Relaxed structures from a DFT study of MoCl adsorbed on Mo/Si-terminated tetragonal MoSi2(110)

They can include metastable forms and reference structures, such as a clean host or a free molecule. Learned potentials proposed many of the starting structures, and made any amorphous part.

A slab (ClMo29Si56), relaxed in rev-vdW-DF2 with the first 42 atoms held:
86
Lattice="12.0174 0 0 -6.0044 10.4182 0 0 0 25" pbc="T T F"
Si 10.746 0.245 6
Mo 8.155 0.744 6
Si 5.564 1.243 6
Si 3.021 1.733 6
Mo 0.43 2.232 6
Si 9.857 2.732 6
Si 7.314 3.222 6
Mo 4.723 3.721 6
Si 2.132 4.22 6
Si -0.411 4.71 6
Mo -3.002 5.209 6
Si 6.424 5.708 6
Si 3.881 6.198 6
Mo 1.29 6.697 6
Si -1.301 7.197 6
Si -3.844 7.686 6
Mo 5.583 8.186 6
Si 2.992 8.685 6
Si 0.449 9.175 6
Mo -2.142 9.674 6
Si -4.733 10.173 6
Mo 0 0 8.274
Si 9.426 0.499 8.274
Si 6.884 0.989 8.274
Mo 4.293 1.488 8.274
Si 1.702 1.988 8.274
Si -0.841 2.477 8.274
Mo 8.585 2.977 8.274
Si 5.994 3.476 8.274
Si 3.451 3.966 8.274
Mo 0.86 4.465 8.274
Si -1.731 4.964 8.274
Si 7.744 5.454 8.274
Mo 5.153 5.953 8.274
Si 2.562 6.452 8.274
Si 0.019 6.942 8.274
Mo -2.572 7.441 8.274
Si 6.854 7.941 8.274
Si 4.312 8.431 8.274
Mo 1.721 8.93 8.274
Si -0.871 9.429 8.274
Si -3.413 9.919 8.274
Mo 8.152 0.758 10.501
Mo 0.427 2.235 10.517
Mo 4.729 3.721 10.537
Mo 9.012 5.211 10.519
Si 6.434 5.718 10.523
Mo 1.289 6.699 10.546
Mo 5.589 8.203 10.509
Mo -2.143 9.661 10.507
Si 10.739 0.258 10.556
Si 5.568 1.239 10.563
Si 3.018 1.712 10.567
Si 9.853 2.736 10.562
Si 7.305 3.228 10.574
Si 2.129 4.232 10.581
Si -0.408 4.71 10.58
Si 3.864 6.207 10.606
Si -1.298 7.193 10.568
Si -3.853 7.688 10.58
Si 2.995 8.69 10.568
Si 0.45 9.181 10.559
Si -4.732 10.17 10.562
Mo 11.999 0.008 12.704
Mo 4.31 1.419 12.718
Mo 8.581 2.997 12.717
Mo -2.581 7.425 12.718
Mo 1.715 8.982 12.713
Si 9.394 0.522 12.798
Si 6.903 1.026 12.81
Si 1.63 1.935 12.845
Si -0.836 2.505 12.812
Si 3.36 3.711 12.778
Mo 0.881 4.443 12.756
Si -1.748 4.96 12.812
Si 7.734 5.467 12.828
Mo 5.116 5.963 12.759
Si 0.011 6.947 12.848
Si 4.332 8.468 12.827
Si -0.887 9.387 12.8
Si -3.393 9.893 12.812
Si 5.965 3.505 12.888
Si 6.798 7.953 12.869
Si 2.455 6.607 13.054
Mo 3.73 5.193 14.576
Cl 4.679 5.136 16.665

A slab (ClMo29Si56), relaxed in rev-vdW-DF2 with the first 42 atoms held:
86
Lattice="12.0174 0 0 -6.0044 10.4182 0 0 0 25" pbc="T T F"
Si 10.746 0.245 6
Mo 8.155 0.744 6
Si 5.564 1.243 6
Si 3.021 1.733 6
Mo 0.43 2.232 6
Si 9.857 2.732 6
Si 7.314 3.222 6
Mo 4.723 3.721 6
Si 2.132 4.22 6
Si -0.411 4.71 6
Mo -3.002 5.209 6
Si 6.424 5.708 6
Si 3.881 6.198 6
Mo 1.29 6.697 6
Si -1.301 7.197 6
Si -3.844 7.686 6
Mo 5.583 8.186 6
Si 2.992 8.685 6
Si 0.449 9.175 6
Mo -2.142 9.674 6
Si -4.733 10.173 6
Mo 0 0 8.274
Si 9.426 0.499 8.274
Si 6.884 0.989 8.274
Mo 4.293 1.488 8.274
Si 1.702 1.988 8.274
Si -0.841 2.477 8.274
Mo 8.585 2.977 8.274
Si 5.994 3.476 8.274
Si 3.451 3.966 8.274
Mo 0.86 4.465 8.274
Si -1.731 4.964 8.274
Si 7.744 5.454 8.274
Mo 5.153 5.953 8.274
Si 2.562 6.452 8.274
Si 0.019 6.942 8.274
Mo -2.572 7.441 8.274
Si 6.854 7.941 8.274
Si 4.312 8.431 8.274
Mo 1.721 8.93 8.274
Si -0.871 9.429 8.274
Si -3.413 9.919 8.274
Mo 8.161 0.741 10.535
Mo 0.432 2.23 10.51
Mo 4.72 3.722 10.515
Mo -3.003 5.209 10.501
Mo 1.291 6.678 10.508
Mo 5.576 8.188 10.521
Si 2.998 8.674 10.52
Mo -2.146 9.672 10.548
Si 10.741 0.247 10.574
Si 5.555 1.234 10.581
Si 3.023 1.732 10.579
Si 9.862 2.729 10.56
Si 7.315 3.239 10.562
Si 2.135 4.216 10.559
Si -0.416 4.701 10.558
Si 6.421 5.716 10.565
Si 3.87 6.197 10.579
Si -1.296 7.193 10.567
Si -3.848 7.682 10.562
Si 0.431 9.173 10.608
Si -4.733 10.172 10.574
Mo 12.006 0.005 12.722
Mo 8.617 3.02 12.708
Mo 0.864 4.455 12.709
Mo 5.14 5.966 12.721
Mo -2.594 7.401 12.708
Si 6.885 1.251 12.782
Mo 4.314 1.501 12.755
Si 1.682 1.995 12.807
Si -0.827 2.47 12.813
Si 5.943 3.547 12.836
Si 3.454 3.947 12.808
Si -1.738 4.98 12.798
Si 7.757 5.44 12.807
Si 0.034 6.897 12.828
Si 6.818 7.941 12.823
Si 4.307 8.438 12.833
Mo 1.689 8.937 12.763
Si 9.395 0.487 12.879
Si 2.518 6.467 12.851
Si -3.432 9.908 12.86
Si -1.035 9.328 13.056
Mo 0.678 10.154 14.579
Cl 1.588 9.853 16.666

A slab (ClMo29Si56), relaxed in rev-vdW-DF2 with the first 42 atoms held:
86
Lattice="12.0174 0 0 -6.0044 10.4182 0 0 0 25" pbc="T T F"
Si 10.746 0.245 6
Mo 8.155 0.744 6
Si 5.564 1.243 6
Si 3.021 1.733 6
Mo 0.43 2.232 6
Si 9.857 2.732 6
Si 7.314 3.222 6
Mo 4.723 3.721 6
Si 2.132 4.22 6
Si -0.411 4.71 6
Mo -3.002 5.209 6
Si 6.424 5.708 6
Si 3.881 6.198 6
Mo 1.29 6.697 6
Si -1.301 7.197 6
Si -3.844 7.686 6
Mo 5.583 8.186 6
Si 2.992 8.685 6
Si 0.449 9.175 6
Mo -2.142 9.674 6
Si -4.733 10.173 6
Mo 0 0 8.274
Si 9.426 0.499 8.274
Si 6.884 0.989 8.274
Mo 4.293 1.488 8.274
Si 1.702 1.988 8.274
Si -0.841 2.477 8.274
Mo 8.585 2.977 8.274
Si 5.994 3.476 8.274
Si 3.451 3.966 8.274
Mo 0.86 4.465 8.274
Si -1.731 4.964 8.274
Si 7.744 5.454 8.274
Mo 5.153 5.953 8.274
Si 2.562 6.452 8.274
Si 0.019 6.942 8.274
Mo -2.572 7.441 8.274
Si 6.854 7.941 8.274
Si 4.312 8.431 8.274
Mo 1.721 8.93 8.274
Si -0.871 9.429 8.274
Si -3.413 9.919 8.274
Mo 8.155 0.759 10.499
Mo 0.429 2.244 10.529
Mo 4.726 3.718 10.536
Mo -3.003 5.21 10.521
Si 6.427 5.715 10.549
Mo 1.289 6.688 10.55
Mo 5.586 8.2 10.511
Mo -2.143 9.657 10.503
Si 10.742 0.258 10.553
Si 5.571 1.236 10.56
Si 3.019 1.707 10.561
Si 9.855 2.734 10.563
Si 7.305 3.228 10.58
Si 2.132 4.224 10.588
Si -0.407 4.71 10.59
Si 3.874 6.203 10.592
Si -1.3 7.191 10.566
Si -3.854 7.684 10.576
Si 2.997 8.7 10.559
Si 0.446 9.183 10.554
Si -4.732 10.165 10.559
Mo 12.006 0.003 12.7
Mo 4.309 1.411 12.71
Mo 8.586 2.996 12.717
Mo -2.577 7.423 12.715
Mo 1.714 8.994 12.703
Si 9.404 0.522 12.799
Si 6.906 1.032 12.81
Si 1.653 1.907 12.834
Si -0.828 2.495 12.822
Si 3.419 3.709 12.764
Mo 0.897 4.439 12.823
Si -1.745 4.948 12.817
Si 7.732 5.465 12.827
Mo 5.098 5.942 12.762
Si 0 6.979 12.836
Si 4.349 8.472 12.841
Si -0.888 9.389 12.809
Si -3.394 9.886 12.813
Si 5.978 3.49 12.916
Si 2.505 6.663 12.892
Si 6.803 7.931 12.862
Mo 3.413 5.23 14.506
Cl 1.164 4.604 15.371

A slab (ClMo29Si56), relaxed in rev-vdW-DF2 with the first 42 atoms held:
86
Lattice="12.0174 0 0 -6.0044 10.4182 0 0 0 25" pbc="T T F"
Si 10.746 0.245 6
Mo 8.155 0.744 6
Si 5.564 1.243 6
Si 3.021 1.733 6
Mo 0.43 2.232 6
Si 9.857 2.732 6
Si 7.314 3.222 6
Mo 4.723 3.721 6
Si 2.132 4.22 6
Si -0.411 4.71 6
Mo -3.002 5.209 6
Si 6.424 5.708 6
Si 3.881 6.198 6
Mo 1.29 6.697 6
Si -1.301 7.197 6
Si -3.844 7.686 6
Mo 5.583 8.186 6
Si 2.992 8.685 6
Si 0.449 9.175 6
Mo -2.142 9.674 6
Si -4.733 10.173 6
Mo 0 0 8.274
Si 9.426 0.499 8.274
Si 6.884 0.989 8.274
Mo 4.293 1.488 8.274
Si 1.702 1.988 8.274
Si -0.841 2.477 8.274
Mo 8.585 2.977 8.274
Si 5.994 3.476 8.274
Si 3.451 3.966 8.274
Mo 0.86 4.465 8.274
Si -1.731 4.964 8.274
Si 7.744 5.454 8.274
Mo 5.153 5.953 8.274
Si 2.562 6.452 8.274
Si 0.019 6.942 8.274
Mo -2.572 7.441 8.274
Si 6.854 7.941 8.274
Si 4.312 8.431 8.274
Mo 1.721 8.93 8.274
Si -0.871 9.429 8.274
Si -3.413 9.919 8.274
Mo 8.156 0.742 10.546
Si 3.011 1.724 10.523
Mo 0.433 2.23 10.52
Mo 4.716 3.72 10.537
Mo -2.999 5.206 10.517
Mo 1.293 6.684 10.502
Mo 5.584 8.199 10.507
Mo -2.148 9.657 10.509
Si 10.744 0.248 10.568
Si 5.581 1.234 10.606
Si 9.853 2.732 10.58
Si 7.317 3.209 10.579
Si 2.14 4.214 10.574
Si -0.407 4.706 10.562
Si 6.427 5.73 10.567
Si 3.877 6.202 10.563
Si -1.294 7.183 10.556
Si -3.844 7.689 10.563
Si 2.991 8.679 10.559
Si 0.446 9.169 10.568
Si -4.723 10.171 10.58
Mo 0.008 0.016 12.719
Mo 0.865 4.444 12.717
Mo 5.136 6.022 12.718
Mo -2.553 7.434 12.704
Mo 1.726 8.879 12.713
Si 9.433 0.495 12.847
Mo 4.328 1.478 12.759
Si 1.711 1.974 12.828
Si -0.824 2.481 12.812
Mo 8.564 2.999 12.756
Si 6.088 3.732 12.772
Si -1.736 4.937 12.812
Si 7.816 5.508 12.845
Si 2.542 6.416 12.811
Si 0.052 6.919 12.799
Si 6.834 7.967 12.812
Si 4.327 8.472 12.8
Si -0.89 9.392 12.827
Si 3.481 3.936 12.889
Si -3.357 9.907 12.869
Si 6.988 0.835 13.056
Mo 5.71 2.259 14.573
Cl 4.754 2.339 16.658
